Relaxed structures: PdAl2 with Fe on 3 of 7 Pd sites

The cell and atoms relaxed within their starting symmetry. The learned potential PET-MAD chose the sites of any additives.

The crystal (Al14Fe3Pd4), relaxed in r2SCAN:
{"group": "P-1", "cell": {"a": 7.149, "b": 7.158, "c": 7.189, "alpha": 99.69, "beta": 99.75, "gamma": 99.41}, "sites": [["Al", "2i", 0.0344, 0.4004, 0.8269], ["Al", "2i", 0.1059, 0.1808, 0.4527], ["Al", "2i", 0.1819, 0.9658, 0.1059], ["Al", "2i", 0.2485, 0.7535, 0.7596], ["Al", "2i", 0.313, 0.5261, 0.3837], ["Al", "2i", 0.3894, 0.3152, 0.0368], ["Al", "2i", 0.4649, 0.103, 0.6862], ["Fe", "1d", 0.5, 0, 0], ["Fe", "2i", 0.0693, 0.2808, 0.136], ["Pd", "2i", 0.2141, 0.8558, 0.431], ["Pd", "2i", 0.3575, 0.4268, 0.7122]]}
